Relaxed structures: amorphous Ga50Mg30In20 oxide

A learned potential made each cell by melting and quenching, and DFT then relaxed it at 0 K.

A cell of the glass, with its volume free (Ga21In9Mg13O58), relaxed in r2SCAN+rVV10:
101
Lattice="10.7363 0 0 0 10.7363 0 0 0 10.7363" pbc="T T T"
O 1.504 2.677 0.067
O 0.488 8.312 0.199
O 4.514 0.329 0.346
O 6.545 2.164 0.447
In 5.567 6.778 0.554
O 7.698 10.223 0.889
O 4.174 3.302 1.077
In 2.111 7.231 1.095
Mg 0.355 10.137 1.184
O 9.893 0.969 1.543
O 7.612 4.563 1.509
Mg 6.318 0.652 1.605
Ga 9.346 5.281 1.709
Ga 3.451 0.135 1.811
Mg 0.705 2.216 1.841
O 3.913 6.507 1.815
Mg 8.086 8.44 1.841
O 1.737 0.535 1.986
O 10.657 4.069 2.157
O 6.475 7.394 2.339
O 3.237 9.083 2.291
Ga 3.903 2.889 2.844
O 9.055 6.808 2.769
O 4.609 1.146 2.854
O 1.15 6.414 2.923
O 0.467 9.055 2.932
Ga 8.969 0.662 3.057
Mg 6.969 3.451 3.102
O 7.28 1.482 3.207
O 2.114 3.04 3.248
In 4.599 7.811 3.404
O 8.666 9.562 3.367
Ga 1.204 4.677 3.576
Ga 10.529 7.522 3.641
Ga 2.026 9.51 3.727
O 5.119 3.721 3.917
Mg 7.274 6.356 3.927
O 5.68 9.54 4.141
O 7.974 4.571 4.338
Mg 5.779 0.784 4.397
O 10.136 1.321 4.368
Ga 7.421 9.263 4.644
O 2.24 0.175 4.844
Mg 1.339 1.906 4.824
O 5.406 6.461 4.831
O 2.989 8.269 4.88
O 0.236 3.891 5.003
O 2.622 5.341 5.146
Ga 4.48 4.92 5.232
Ga 9.16 3.858 5.473
O 10.462 7.5 5.503
O 7.597 7.665 5.471
O 7.656 0.022 5.718
Ga 9.346 0.827 5.969
O 4.899 0.965 6.078
Ga 2.521 6.995 6.257
O 2.332 2.61 6.373
In 3.308 10.146 6.418
O 8.661 2.414 6.565
Mg 5.698 7.555 6.586
O 5.124 4.199 6.838
Ga 0.087 8.82 6.754
In 1.169 4.241 6.909
O 10.5 10.566 6.897
In 8.766 6.736 6.964
O 9.554 4.86 7.057
O 1.866 8.686 7.223
In 4.115 2.417 7.341
O 4.06 6.772 7.309
In 6.51 0.202 7.428
O 5.066 9.334 7.385
O 1.651 6.045 7.726
O 6.897 6.619 7.819
Mg 8.972 3.334 8.255
Ga 5.9 5.15 8.278
O 9.978 7.91 8.26
O 0.387 2.997 8.439
O 2.554 0.235 8.555
O 5.254 1.126 8.735
Ga 3.124 6.482 8.945
O 7.952 10.527 8.878
O 7.154 3.988 8.964
Ga 1.24 1.497 9.243
Mg 1.306 9.303 9.19
O 3.745 3.121 9.266
In 4.254 9.796 9.374
O 4.774 5.67 9.711
O 2.902 8.165 9.843
O 0.22 0.108 9.956
Ga 9.907 7.319 10.052
Ga 7.373 9.26 10.057
O 9.202 2.78 10.17
O 5.695 8.562 10.196
Ga 4.92 2.078 10.33
Mg 0.122 3.975 10.259
O 2.053 5.535 10.396
Mg 9.036 0.794 10.457
O 9.871 5.587 10.646
Ga 7.61 3.55 10.689
Ga 2.912 3.957 10.678
O 8.263 7.772 10.7

A cell of the glass, with its volume free (Ga22In8Mg13O58), relaxed in r2SCAN+rVV10:
101
Lattice="10.7065 0 0 0 10.7065 0 0 0 10.7065" pbc="T T T"
Ga 5.909 4.626 0.012
Ga 0.013 5.343 0.174
Ga 1.236 8.084 0.15
In 6.191 7.618 0.362
O 2.146 9.754 0.54
In 8.96 9.693 0.6
In 7.917 2.155 0.674
Ga 2.969 5.605 0.918
O 9.609 0.975 0.981
O 4.822 5.727 0.991
O 0.001 6.954 1.058
O 10.38 3.885 1.238
O 2.644 7.391 1.262
O 3.817 1.927 1.438
O 6.962 3.833 1.373
O 4.806 9.408 1.474
Mg 2.167 0.815 1.571
O 7.157 0.917 2.24
O 7.205 7.77 2.217
O 2.405 4.513 2.317
In 5.085 0.606 2.447
O 9.795 9.253 2.407
Ga 3.276 8.681 2.488
Ga 0.777 3.613 2.685
O 0.956 1.742 2.81
Mg 0.034 7.554 2.894
Mg 3.613 3.194 2.979
Mg 10.241 0.361 3.063
O 3.054 10.489 3.121
Ga 6.684 3.81 3.183
Ga 6.239 7.074 3.607
O 5.321 2.705 3.654
O 4.482 7.736 3.672
O 1.808 7.849 3.754
Mg 8.381 8.846 3.811
Ga 7.348 1.127 4.136
O 6.546 5.354 4.123
O 0.276 4.334 4.271
O 7.892 2.917 4.417
O 8.789 0.056 4.512
O 5.744 0.289 4.51
Ga 2.178 0.782 4.536
O 9.76 7.632 4.573
O 2.802 2.52 4.696
Ga 3.139 6.94 4.685
O 0.646 10.507 4.708
O 6.848 8.212 4.982
O 3.374 5.255 5.198
Mg 9.621 3.459 5.302
Mg 1.821 4.097 5.429
Mg 4.663 1.889 5.461
Mg 4.878 9.496 5.491
In 1.078 8.692 5.678
O 3.415 0.205 5.891
Mg 6.958 4.416 5.918
Ga 9.65 6.566 6.03
O 3.206 8.204 6.066
Ga 9.738 0.209 6.203
O 10.481 1.964 6.224
O 8.855 4.962 6.272
O 5.158 3.522 6.535
Ga 4.403 5.161 6.783
O 0.622 6.846 6.78
Ga 6.843 7.644 6.774
O 6.07 5.984 6.871
O 10.541 9.527 7.093
O 8.241 0.48 7.343
O 5.399 1.092 7.323
O 1.049 4.183 7.268
O 5.627 8.945 7.334
O 8.54 7.337 7.467
Ga 0.952 2.395 7.65
O 7.53 3.337 7.632
Ga 3.588 0.544 7.754
O 3.312 5.856 8.029
O 2.715 2.125 8.1
In 3.438 7.957 8.136
Ga 5.849 2.691 8.154
Ga 8.654 1.942 8.445
Ga 1.416 5.674 8.373
Mg 10.337 8.015 8.368
In 8.381 5.143 8.518
O 2.441 9.936 8.453
In 6.553 10.389 8.583
O 10.564 1.368 8.798
O 1.57 7.491 9.129
O 10.211 5.891 9.17
Ga 1.07 10.699 9.525
O 4.506 0.438 9.612
O 7.161 1.443 9.578
O 5.027 3.439 9.632
O 9.079 3.299 9.756
O 4.579 8.16 9.824
O 7.006 5.889 9.944
O 10.57 9.287 9.994
Mg 3.505 2.199 10.131
O 7.365 9.159 10.156
O 1.802 4.969 10.274
O 1.669 1.493 10.538
Ga 3.912 9.708 10.547
Mg 10.652 2.363 10.656

A cell of the glass, with its volume free (Ga21In9Mg13O58), relaxed in r2SCAN+rVV10:
101
Lattice="10.6546 0 0 0 10.6546 0 0 0 10.6546" pbc="T T T"
O 1.191 9.655 0.034
Ga 4.84 9.947 0.055
Ga 5.249 2.069 0.312
O 1.077 6.885 0.486
Mg 7.874 9.852 0.529
O 6.687 0.995 0.617
O 1.297 3.115 0.614
O 7.035 4.874 0.729
O 9.819 5.127 0.664
O 3.365 5.394 0.672
O 9.501 8.314 0.939
Ga 3.525 7.245 1.039
Mg 8.259 1.996 1.14
O 9.604 0.568 1.277
Mg 2.612 1.91 1.304
In 1.261 4.996 1.403
Ga 0.867 8.499 1.477
O 5.308 6.875 1.606
Mg 5.244 4.788 1.71
O 4.422 2.852 1.841
Ga 8.424 4.96 1.911
O 4.614 9.819 1.867
O 2.507 8.118 2.33
Ga 5.798 8.521 2.404
O 7.457 9.287 2.439
O 1.759 0.746 2.585
O 8.487 3.228 2.568
Ga 10.645 0.425 2.829
Ga 8.909 8.261 2.841
O 8.749 6.37 3.004
O 10.651 9.184 3.095
Mg 3.064 9.964 3.076
O 1.038 4.509 3.395
O 6.151 4.448 3.55
In 4.694 2.267 3.8
O 5.318 8.095 4.129
O 9.826 1.271 4.248
Ga 7.606 3.395 4.182
O 4.128 0.404 4.406
Mg 0.279 3.002 4.685
O 3.594 3.738 4.716
Ga 1.72 5.501 4.808
O 8.78 8.292 4.766
O 6.428 2.245 5.031
O 2.338 9.261 4.965
O 9.082 3.972 5.117
In 9.123 6.169 5.05
O 3.368 6.321 5.067
Mg 0.346 8.741 5.075
Ga 3.766 8.092 5.212
In 5.14 5.192 5.255
O 0.545 6.84 5.308
In 6.807 8.436 5.582
Ga 9.007 0.496 5.721
Ga 2.939 0.186 5.894
O 1.605 1.577 5.872
O 6.855 6.205 5.903
O 7.287 10.5 5.938
O 1.066 4.322 6.171
Ga 5.958 1.03 6.421
O 10.174 9.906 6.502
In 2.869 3.187 6.592
O 4.812 8.717 6.578
O 4.184 1.358 6.873
O 9.395 1.81 7.086
Mg 9.431 3.921 7.065
O 9.308 5.991 7.064
O 4.763 4.27 7.175
Mg 0.6 0.695 7.328
Mg 0.582 6.031 7.537
O 7.465 8.179 7.631
O 2.254 10.208 7.714
Ga 7.541 6.253 7.767
O 6.699 1.767 7.973
Mg 9.228 8.908 7.964
O 7.686 4.321 8.126
Ga 6.06 3.489 8.241
O 2.409 6.483 8.231
In 5.502 8.401 8.523
Mg 3.502 0.811 8.689
Ga 8.392 1.452 8.663
O 2.636 3.301 8.667
O 10.637 7.777 8.729
O 10.463 4.385 8.764
O 5.677 6.322 8.896
O 5.088 10.359 8.914
In 1.988 8.454 8.953
In 3.784 5.173 9.11
O 0.623 1.361 9.153
O 8.933 10.419 9.347
Ga 0.971 3.143 9.47
O 8.343 6.397 9.615
O 5.195 3.533 9.85
Ga 8.748 4.49 9.794
O 8.722 2.632 10.035
O 3.712 8.335 10.173
Ga 9.978 6.978 10.347
Ga 10.529 0.21 10.352
O 3.727 1.01 10.635
Mg 6.615 6.702 10.647
O 6.425 8.697 10.564

A cell of the glass, with its volume free (Ga22In8Mg13O58), relaxed in r2SCAN+rVV10:
101
Lattice="10.7124 0 0 0 10.7124 0 0 0 10.7124" pbc="T T T"
O 0.532 1.689 0.036
O 9.423 6.163 0.051
O 2.276 8.126 0.201
Mg 3.808 4.159 0.331
O 7.004 9.295 0.522
Ga 4.879 0.6 0.601
O 3.583 1.996 0.726
O 9.737 8.806 0.74
Mg 7.144 3.03 1.232
In 8.563 10.619 1.197
O 6.46 1.214 1.437
O 2.182 4.211 1.43
Ga 6.104 5.98 1.53
O 5.486 4.176 1.724
O 0.444 6.653 1.763
O 5.007 7.429 1.883
Mg 9.337 5.589 2.045
Ga 5.985 8.942 1.98
In 3.052 8.37 2.12
O 4.45 10.128 2.098
O 8.616 3.719 2.203
Ga 10.571 8.318 2.341
O 7.531 6.358 2.593
In 2.593 2.627 2.651
Ga 1.51 5.415 2.712
O 1.3 9.44 2.745
O 9.522 0.421 2.877
O 2.786 6.654 3.207
Mg 5.79 0.75 3.253
O 6.84 9.642 3.429
Ga 5.408 3.697 3.643
Ga 0.432 0.109 3.66
O 4.342 2.192 3.668
O 10.61 4.879 3.676
O 9.597 7.887 3.792
O 1.671 1.43 4.018
Ga 8.61 3.453 3.972
O 6.878 2.546 4.19
O 2.299 4.19 4.232
Mg 6.998 6.3 4.488
O 5.302 5.239 4.556
O 5.167 0.131 5.029
Ga 5.916 9.133 5.024
O 9.821 2.521 5.102
Ga 0.801 3.496 5.126
In 3.403 6.087 5.131
In 10.37 6.469 5.145
Mg 8.843 9.1 5.129
Mg 3.372 0.987 5.2
O 8.258 4.917 5.152
O 4.428 8.04 5.439
O 10.558 10.309 5.367
O 7.229 7.951 5.561
O 1.595 7.021 5.737
O 7.966 0.059 6.042
In 6.45 1.453 6.041
Ga 9.53 0.975 6.11
O 10.63 4.717 6.41
O 2.394 10.432 6.433
O 9.747 7.895 6.588
O 1.678 2.687 6.671
Ga 8.81 4.267 6.821
O 4.493 1.926 6.947
In 1.117 8.646 6.871
O 3.235 5.073 7.038
O 7.804 2.67 7.223
Ga 1.443 0.981 7.343
Ga 4.652 8.231 7.277
Mg 7.913 7.447 7.411
O 5.503 9.876 7.556
Ga 3.984 3.568 7.706
O 10.336 0.958 7.837
O 5.904 7.032 7.832
In 1.283 4.572 8.003
O 8.178 5.498 8.045
O 3.111 8.169 8.241
Ga 4.431 0.48 8.329
O 5.559 4.007 8.641
O 10.154 3.69 8.843
O 0.669 9.164 8.846
O 2.571 0.784 8.859
Ga 6.872 2.712 8.854
O 8.11 8.671 8.901
Mg 9.62 9.862 8.882
Ga 5.754 5.812 9.124
O 2.817 3.516 9.247
O 1.226 6.175 9.239
O 5.934 1.217 9.284
Mg 6.625 9.89 9.308
Ga 9.873 1.996 9.565
Ga 2.856 6.897 9.588
Mg 2.443 9.573 9.593
Ga 8.88 4.893 9.655
O 8.715 0.604 9.934
O 4.393 10.11 9.999
Ga 2.175 2.06 10.194
O 7.962 3.318 10.189
O 4.199 5.849 10.17
O 6.859 6.116 10.544
Mg 0.326 7.353 10.53
Mg 8.147 7.711 10.635

A cell of the glass, with its volume free (Ga21In9Mg12O57), relaxed in r2SCAN+rVV10:
99
Lattice="10.5136 0 0 0 10.5136 0 0 0 10.5136" pbc="T T T"
Ga 6.996 8.379 0.241
O 0.664 5.542 0.267
Mg 3.469 8.869 0.342
In 10.336 3.581 0.463
O 8.754 8.714 0.539
Mg 4.952 5.722 0.572
O 5.474 9.36 0.78
O 0.407 10.081 0.946
Mg 4.917 0.751 1.117
O 7.655 0.867 1.145
O 4.511 2.659 1.088
O 6.451 6.888 1.22
O 2.953 0.251 1.256
Ga 7.852 5.66 1.595
Ga 3.149 3.773 1.707
O 1.453 3.009 1.862
Mg 9.029 10.144 1.879
O 3.336 8.207 2.215
O 9.327 3.226 2.264
O 6.69 4.362 2.268
O 3.805 5.555 2.319
In 7.309 2.455 2.387
In 5.396 8.33 2.692
O 8.93 6.447 2.836
In 1.696 10.034 2.75
O 5.495 1.117 3.038
O 7.436 9.317 3.033
Ga 0.22 2.332 3.094
O 10.221 0.562 3.339
Mg 5.274 4.862 3.447
Ga 2.75 6.925 3.435
O 3.71 3.358 3.644
O 6.102 6.775 3.92
Mg 10.086 5.49 4.039
O 1.55 5.646 4.042
O 1.608 8.453 4.062
O 2.44 0.954 4.243
Ga 6.583 0.044 4.273
Ga 4.195 1.63 4.27
O 7.673 1.662 4.305
In 8.026 7.701 4.296
O 4.968 9.55 4.478
Ga 2.287 4.039 4.626
O 0.643 3.185 4.651
Mg 9.188 0.583 5.148
O 3.772 7.08 5.15
O 5.743 4.48 5.284
O 8.929 4.668 5.398
O 9.829 7.227 5.385
Ga 0.649 8.429 5.625
O 7.789 9.73 5.563
Ga 5.618 6.309 5.716
In 7.432 3.205 5.779
Ga 3.894 8.871 5.818
Ga 1.617 0.887 5.914
O 5.004 1.702 5.96
O 0.201 10.184 5.99
O 2.88 4.205 6.323
O 7.229 7.092 6.341
Mg 10.22 3.51 6.371
O 9.033 1.974 6.528
O 2.911 10.278 6.686
Mg 4.772 3.68 6.848
Mg 2.712 6.09 6.789
Mg 8.895 6.148 6.76
O 1.956 7.924 6.9
O 1.104 2.178 7.118
O 4.672 6.033 7.362
In 7.46 8.938 7.441
O 5.073 8.982 7.37
O 6.649 3.489 7.652
In 4.475 0.714 7.874
O 9.344 4.686 8.029
In 9.932 1.305 8.26
Mg 2.092 3.455 8.281
O 1.536 5.44 8.316
Ga 1.979 9.141 8.284
O 3.864 2.703 8.365
Ga 5.086 7.391 8.49
O 9.643 7.522 8.542
O 8.218 10.45 8.652
O 0.498 10.135 8.866
O 6.783 7.766 9.039
Ga 7.696 4.122 9.06
Ga 10.17 5.885 9.224
O 3.126 10.219 9.307
O 5.652 1.266 9.615
O 8.665 2.524 9.626
O 0.956 2.229 9.743
Ga 7.458 1.096 9.855
Ga 4.829 3.162 9.86
Ga 2.278 6.12 9.935
O 4.003 7.132 9.949
O 1.594 8.003 9.894
O 6.071 4.509 9.971
Ga 10.263 8.731 9.973
Ga 1.665 0.612 10.416
O 3.282 4.566 10.423
O 8.663 5.11 10.496

A cell of the glass, with its volume free (Ga22In8Mg13O58), relaxed in r2SCAN+rVV10:
101
Lattice="10.6108 0 0 0 10.6108 0 0 0 10.6108" pbc="T T T"
O 0.51 6.476 0.047
Mg 4.718 0.719 0.185
O 6.372 1.782 0.204
O 3.35 6.357 0.252
Mg 6.88 3.731 0.516
Mg 10.417 0.43 0.625
O 10.185 8.94 0.606
Ga 3.262 8.132 0.804
O 8.149 5.443 0.914
O 6.844 8.067 0.886
O 4.379 9.597 1.075
In 1.84 2.798 1.188
O 0.141 3.951 1.216
O 3.611 1.792 1.445
Mg 8.415 9.159 1.478
Mg 4.121 5.514 1.819
O 5.753 4.508 2.044
In 0.249 7.298 2.047
O 1.976 8.627 2.112
O 9.025 0.371 2.19
O 1.026 0.823 2.218
In 7.142 1.131 2.173
O 7.832 3.068 2.25
In 2.983 0.062 2.417
Ga 5.857 8.043 2.467
O 3.057 4.165 2.7
Ga 7.423 5.235 2.661
O 4.182 7.307 2.663
Mg 4.656 2.967 2.935
In 9.733 3.184 2.863
O 5.391 1.151 3.148
O 9.347 8.252 3.071
O 6.892 9.397 3.255
O 1.445 6.509 3.538
O 6.744 6.748 3.644
O 8.952 4.986 3.748
In 10.38 10.282 3.66
Ga 2.702 8.008 3.872
O 0.747 3.433 3.982
Ga 1.918 4.817 3.981
O 3.721 9.695 4.11
Ga 8.021 8.237 4.506
O 1.301 9.372 4.657
In 5.653 10.428 4.752
O 9.985 1.43 4.868
O 5.025 3.324 4.964
O 2.428 1.657 5.058
O 7.184 1.301 5.307
O 9.085 9.531 5.414
Ga 0.712 2.494 5.628
Ga 9.224 5.25 5.559
Ga 2.724 10.484 5.629
Mg 6.38 6.296 5.678
O 2.806 7.485 5.681
O 2.316 4.472 5.793
O 8.254 6.877 5.798
Ga 6.551 2.92 5.909
Ga 3.472 2.982 5.902
O 6.287 8.671 5.855
Ga 8.751 0.628 5.984
O 7.485 4.49 6.278
Mg 0.951 8.258 6.279
O 4.44 0.343 6.382
O 10.185 3.885 6.443
O 0.061 6.463 6.5
O 5.146 5.863 7.089
Ga 3.749 7.01 7.13
Ga 1.038 5.031 7.191
O 1.948 9.753 7.156
O 1.181 2.107 7.412
Mg 9.06 7.185 7.532
O 3.803 2.975 7.703
Ga 6.081 9.123 7.65
O 8.957 0.795 7.802
O 6.527 2.624 7.801
Mg 4.971 1.384 7.901
O 2.563 5.936 8.164
O 4.419 8.455 8.198
Ga 7.477 4.268 8.259
O 10.259 8.585 8.286
O 7.601 8.32 8.489
O 6.26 0.084 8.613
Mg 10.268 2.531 8.582
Mg 4.386 4.662 8.574
Ga 3.062 9.719 8.566
Ga 8.853 9.745 8.745
O 8.572 5.754 8.762
Ga 2.333 2.256 8.882
O 0.552 4.445 8.931
O 3.561 0.777 9.197
Ga 7.503 1.424 9.278
O 8.513 3.116 9.459
O 6.125 4.842 9.55
Ga 1.97 5.4 9.911
Ga 0.514 8.182 9.852
O 2.222 8.801 9.927
O 0.875 1.69 10.062
O 2.922 3.751 10.055
In 7.145 6.67 10.051
O 8.602 0.138 10.251
Mg 9.724 4.844 10.333
